Relaxed structures from a DFT study of the reaction Ga(CH3)3(g) → Ga(CH3)2* + CH3* (dissociative adsorption; Ga(CH3)2 goes to the As atom and CH3 to the Ga atom) at a threefold atom at the trench's edge and the dimer atom that it bears (bare Ga and bare As) on clean GaAs(001)-β2(2×4)

They can include metastable forms and reference structures, such as a clean host or a free molecule. Learned potentials proposed many of the starting structures, and made any amorphous part.

A slab (As56C3Ga45H33), relaxed in r2SCAN+rVV10 with the first 56 atoms held:
137
Lattice="15.9741 0 0 0 15.9741 0 0 0 27.5" pbc="T T F"
H 0.833 0 6
H 3.16 0 6
H 7.154 0 6
H 8.82 0 6
H 11.147 0 6
H 15.141 0 6
H 3.16 3.994 6
H 4.827 3.994 6
H 7.154 3.994 6
H 11.147 3.994 6
H 12.814 3.994 6
H 15.141 3.994 6
H 0.833 7.987 6
H 3.16 7.987 6
H 7.154 7.987 6
H 8.82 7.987 6
H 11.147 7.987 6
H 15.141 7.987 6
H 3.16 11.981 6
H 4.827 11.981 6
H 7.154 11.981 6
H 11.147 11.981 6
H 12.814 11.981 6
H 15.141 11.981 6
As 1.997 0 6.994
As 5.99 0 6.994
As 9.984 0 6.994
As 13.977 0 6.994
As 1.997 3.994 6.994
As 5.99 3.994 6.994
As 9.984 3.994 6.994
As 13.977 3.994 6.994
As 1.997 7.987 6.994
As 5.99 7.987 6.994
As 9.984 7.987 6.994
As 13.977 7.987 6.994
As 1.997 11.981 6.994
As 5.99 11.981 6.994
As 9.984 11.981 6.994
As 13.977 11.981 6.994
Ga 1.997 1.997 8.406
Ga 5.99 1.997 8.406
Ga 9.984 1.997 8.406
Ga 13.977 1.997 8.406
Ga 1.997 5.99 8.406
Ga 5.99 5.99 8.406
Ga 9.984 5.99 8.406
Ga 13.977 5.99 8.406
Ga 1.997 9.984 8.406
Ga 5.99 9.984 8.406
Ga 9.984 9.984 8.406
Ga 13.977 9.984 8.406
Ga 1.997 13.977 8.406
Ga 5.99 13.977 8.406
Ga 9.984 13.977 8.406
Ga 13.977 13.977 8.406
As 4.014 2.006 9.809
As 11.972 1.961 9.762
As 0.047 2.077 9.759
As 8.005 2.074 9.806
As 8.005 5.905 9.808
As 4.015 5.978 9.812
As 4.013 9.996 9.805
As 11.972 9.95 9.76
As 0.047 10.065 9.758
As 8.005 10.06 9.805
As 8.004 13.898 9.808
As 4.015 13.971 9.81
As 12.046 5.99 9.908
As 15.956 5.951 9.897
As 15.956 13.941 9.897
As 12.046 13.979 9.906
Ga 8.054 -0.001 11.082
Ga 8.052 7.982 11.075
Ga 4.079 0.003 11.162
Ga 12.332 0.073 11.236
Ga 15.789 0.106 11.163
Ga 4.072 7.99 11.153
Ga 12.336 8.062 11.23
Ga 15.785 8.092 11.158
Ga 12.208 3.885 11.273
Ga 4.101 3.989 11.29
Ga 12.204 11.875 11.27
Ga 15.919 11.91 11.348
Ga 4.098 11.981 11.282
Ga 8.049 11.977 11.346
Ga 15.922 3.92 11.352
Ga 8.05 3.988 11.353
As 10.148 0.004 12.431
As 1.947 8.002 12.447
As 10.151 7.993 12.422
As 1.952 0.018 12.454
As 6.087 0.003 12.476
As 6.08 7.989 12.464
As 14.08 0.733 12.818
As 14.039 3.271 12.817
As 2.092 3.987 12.767
As 6.062 3.979 12.85
As 10.087 3.96 12.776
As 14.08 8.722 12.816
As 14.036 11.26 12.813
As 2.089 11.982 12.757
As 6.058 11.978 12.836
As 10.086 11.967 12.766
Ga 2.688 1.851 13.836
Ga 2.659 6.144 13.805
Ga 9.518 6.114 13.788
Ga 2.674 9.845 13.816
Ga 9.465 9.837 13.816
Ga 2.671 14.13 13.803
Ga 9.473 14.111 13.798
Ga 9.463 1.831 13.851
Ga 6.084 1.782 14.135
Ga 6.025 6.182 14.084
Ga 6.067 9.785 14.1
Ga 6.073 14.17 14.099
As 8.003 6.767 15.516
As 4.134 1.243 15.632
As 8.025 1.206 15.65
As 4.107 6.74 15.606
As 4.124 9.246 15.607
As 8.018 9.259 15.621
As 4.124 14.707 15.601
As 8.027 14.675 15.604
H 9.833 3.86 16.233
H 6.455 3.875 16.256
C 9.887 4.345 17.212
H 10.694 5.082 17.189
C 6.5 4.165 17.311
H 5.601 4.739 17.544
Ga 8.159 5.171 17.727
H 6.472 3.239 17.894
H 10.161 3.574 17.937
H 7.218 7.141 19.098
H 8.989 7.189 19.108
C 8.121 6.529 19.152
H 8.127 6.039 20.129

A slab (As56C3Ga45H33), relaxed in r2SCAN+rVV10 with the first 56 atoms held:
137
Lattice="15.9741 0 0 0 15.9741 0 0 0 27.5" pbc="T T F"
H 0.833 0 6
H 3.16 0 6
H 7.154 0 6
H 8.82 0 6
H 11.147 0 6
H 15.141 0 6
H 3.16 3.994 6
H 4.827 3.994 6
H 7.154 3.994 6
H 11.147 3.994 6
H 12.814 3.994 6
H 15.141 3.994 6
H 0.833 7.987 6
H 3.16 7.987 6
H 7.154 7.987 6
H 8.82 7.987 6
H 11.147 7.987 6
H 15.141 7.987 6
H 3.16 11.981 6
H 4.827 11.981 6
H 7.154 11.981 6
H 11.147 11.981 6
H 12.814 11.981 6
H 15.141 11.981 6
As 1.997 0 6.994
As 5.99 0 6.994
As 9.984 0 6.994
As 13.977 0 6.994
As 1.997 3.994 6.994
As 5.99 3.994 6.994
As 9.984 3.994 6.994
As 13.977 3.994 6.994
As 1.997 7.987 6.994
As 5.99 7.987 6.994
As 9.984 7.987 6.994
As 13.977 7.987 6.994
As 1.997 11.981 6.994
As 5.99 11.981 6.994
As 9.984 11.981 6.994
As 13.977 11.981 6.994
Ga 1.997 1.997 8.406
Ga 5.99 1.997 8.406
Ga 9.984 1.997 8.406
Ga 13.977 1.997 8.406
Ga 1.997 5.99 8.406
Ga 5.99 5.99 8.406
Ga 9.984 5.99 8.406
Ga 13.977 5.99 8.406
Ga 1.997 9.984 8.406
Ga 5.99 9.984 8.406
Ga 9.984 9.984 8.406
Ga 13.977 9.984 8.406
Ga 1.997 13.977 8.406
Ga 5.99 13.977 8.406
Ga 9.984 13.977 8.406
Ga 13.977 13.977 8.406
As 4.012 2.007 9.806
As 11.972 1.966 9.762
As 0.049 2.075 9.762
As 8.006 2.086 9.807
As 8.003 5.904 9.803
As 4.013 5.98 9.809
As 11.971 9.941 9.764
As 4.007 10.008 9.798
As 8.011 10.048 9.807
As 0.05 10.054 9.765
As 8.005 13.897 9.804
As 4.014 13.974 9.808
As 12.046 5.989 9.915
As 15.957 5.951 9.901
As 15.957 13.939 9.899
As 12.049 13.976 9.902
Ga 8.063 0.004 11.066
Ga 4.055 8.001 11.134
Ga 8.098 7.967 11.083
Ga 4.078 0.004 11.16
Ga 12.333 0.071 11.224
Ga 15.78 0.104 11.164
Ga 15.767 8.084 11.173
Ga 12.151 3.879 11.301
Ga 4.1 3.989 11.279
Ga 12.277 8.063 11.265
Ga 12.203 11.872 11.263
Ga 15.91 11.905 11.347
Ga 4.097 11.99 11.28
Ga 8.061 11.973 11.336
Ga 15.897 3.922 11.351
Ga 8.081 4.003 11.356
As 6.079 8.059 12.403
As 10.153 15.959 12.416
As 1.951 0.011 12.453
As 6.092 0.011 12.462
As 10.126 7.91 12.481
As 1.951 7.992 12.472
As 14.074 0.733 12.818
As 14.024 3.271 12.816
As 2.093 3.974 12.767
As 6.067 3.983 12.818
As 10.065 4.001 12.79
As 14.064 8.72 12.823
As 14.032 11.258 12.815
As 2.089 11.983 12.759
As 6.066 12.004 12.824
As 10.091 11.963 12.766
Ga 2.693 1.84 13.83
Ga 9.503 1.848 13.787
Ga 2.664 6.115 13.806
Ga 9.49 9.818 13.785
Ga 2.677 9.851 13.816
Ga 2.678 14.129 13.804
Ga 9.473 14.107 13.794
Ga 6.067 6.222 13.937
Ga 6.095 1.791 14.111
Ga 6.077 9.82 14.076
Ga 6.084 14.19 14.096
Ga 10.11 6.103 14.171
H 12.587 5.953 14.736
C 11.69 6.119 15.336
As 8 6.803 15.378
As 4.169 6.781 15.547
As 4.146 1.243 15.619
As 8.057 1.242 15.596
As 4.145 9.276 15.601
As 8.016 9.287 15.59
As 4.134 14.711 15.6
As 8.036 14.708 15.601
H 11.776 7.082 15.841
H 11.616 5.328 16.083
H 6.049 3.817 16.331
Ga 6.471 6.164 17.236
C 6.233 4.23 17.323
H 7.13 3.754 17.722
H 5.386 3.979 17.963
H 6.106 8.55 18.095
C 6.176 7.567 18.557
H 5.259 7.366 19.113
H 7.018 7.574 19.254

A slab (As56C3Ga45H33), relaxed in r2SCAN+rVV10 with the first 56 atoms held:
137
Lattice="15.9741 0 0 0 15.9741 0 0 0 27.5" pbc="T T F"
H 0.833 0 6
H 3.16 0 6
H 7.154 0 6
H 8.82 0 6
H 11.147 0 6
H 15.141 0 6
H 3.16 3.994 6
H 4.827 3.994 6
H 7.154 3.994 6
H 11.147 3.994 6
H 12.814 3.994 6
H 15.141 3.994 6
H 0.833 7.987 6
H 3.16 7.987 6
H 7.154 7.987 6
H 8.82 7.987 6
H 11.147 7.987 6
H 15.141 7.987 6
H 3.16 11.981 6
H 4.827 11.981 6
H 7.154 11.981 6
H 11.147 11.981 6
H 12.814 11.981 6
H 15.141 11.981 6
As 1.997 0 6.994
As 5.99 0 6.994
As 9.984 0 6.994
As 13.977 0 6.994
As 1.997 3.994 6.994
As 5.99 3.994 6.994
As 9.984 3.994 6.994
As 13.977 3.994 6.994
As 1.997 7.987 6.994
As 5.99 7.987 6.994
As 9.984 7.987 6.994
As 13.977 7.987 6.994
As 1.997 11.981 6.994
As 5.99 11.981 6.994
As 9.984 11.981 6.994
As 13.977 11.981 6.994
Ga 1.997 1.997 8.406
Ga 5.99 1.997 8.406
Ga 9.984 1.997 8.406
Ga 13.977 1.997 8.406
Ga 1.997 5.99 8.406
Ga 5.99 5.99 8.406
Ga 9.984 5.99 8.406
Ga 13.977 5.99 8.406
Ga 1.997 9.984 8.406
Ga 5.99 9.984 8.406
Ga 9.984 9.984 8.406
Ga 13.977 9.984 8.406
Ga 1.997 13.977 8.406
Ga 5.99 13.977 8.406
Ga 9.984 13.977 8.406
Ga 13.977 13.977 8.406
As 4.012 2.006 9.806
As 11.973 1.966 9.762
As 0.049 2.075 9.762
As 8.006 2.086 9.807
As 8.003 5.905 9.804
As 4.013 5.98 9.81
As 11.971 9.94 9.763
As 4.007 10.008 9.798
As 8.011 10.047 9.807
As 0.05 10.054 9.765
As 8.004 13.897 9.804
As 4.014 13.974 9.809
As 12.046 5.989 9.915
As 15.957 5.952 9.901
As 15.957 13.939 9.899
As 12.049 13.976 9.902
Ga 8.062 0.005 11.066
Ga 4.055 8 11.134
Ga 8.098 7.966 11.086
Ga 4.078 0.004 11.16
Ga 12.333 0.072 11.224
Ga 15.781 0.105 11.164
Ga 15.768 8.084 11.172
Ga 12.151 3.879 11.302
Ga 4.1 3.989 11.28
Ga 12.276 8.063 11.265
Ga 12.204 11.871 11.262
Ga 15.911 11.905 11.348
Ga 4.097 11.989 11.28
Ga 8.061 11.973 11.334
Ga 15.898 3.921 11.351
Ga 8.081 4.003 11.357
As 6.078 8.056 12.405
As 10.153 15.961 12.414
As 1.951 0.011 12.455
As 6.092 0.009 12.462
As 10.126 7.915 12.482
As 1.951 7.992 12.471
As 14.074 0.733 12.819
As 14.025 3.271 12.816
As 2.093 3.974 12.767
As 6.067 3.982 12.82
As 10.065 4.001 12.791
As 14.064 8.72 12.822
As 14.032 11.258 12.814
As 2.09 11.982 12.76
As 6.065 12.003 12.823
As 10.092 11.966 12.764
Ga 2.693 1.84 13.83
Ga 9.503 1.848 13.79
Ga 2.663 6.116 13.806
Ga 2.676 9.849 13.819
Ga 9.492 9.826 13.787
Ga 2.678 14.128 13.805
Ga 9.475 14.109 13.79
Ga 6.061 6.221 13.943
Ga 6.095 1.789 14.112
Ga 6.074 9.82 14.074
Ga 6.085 14.188 14.095
Ga 10.115 6.106 14.168
H 12.59 5.95 14.743
C 11.691 6.113 15.34
As 8.002 6.81 15.37
As 4.167 6.775 15.55
As 4.147 1.242 15.62
As 8.058 1.238 15.597
As 4.146 9.272 15.602
As 8.012 9.291 15.587
As 4.136 14.71 15.6
As 8.038 14.704 15.599
H 11.775 7.074 15.851
H 11.613 5.318 16.082
H 6.132 3.831 16.312
C 6.256 4.237 17.317
Ga 6.528 6.167 17.262
H 7.123 3.75 17.77
H 5.369 3.99 17.903
H 5.241 7.966 18.523
H 6.968 8.352 18.518
C 6.243 7.546 18.614
H 6.338 7.09 19.602
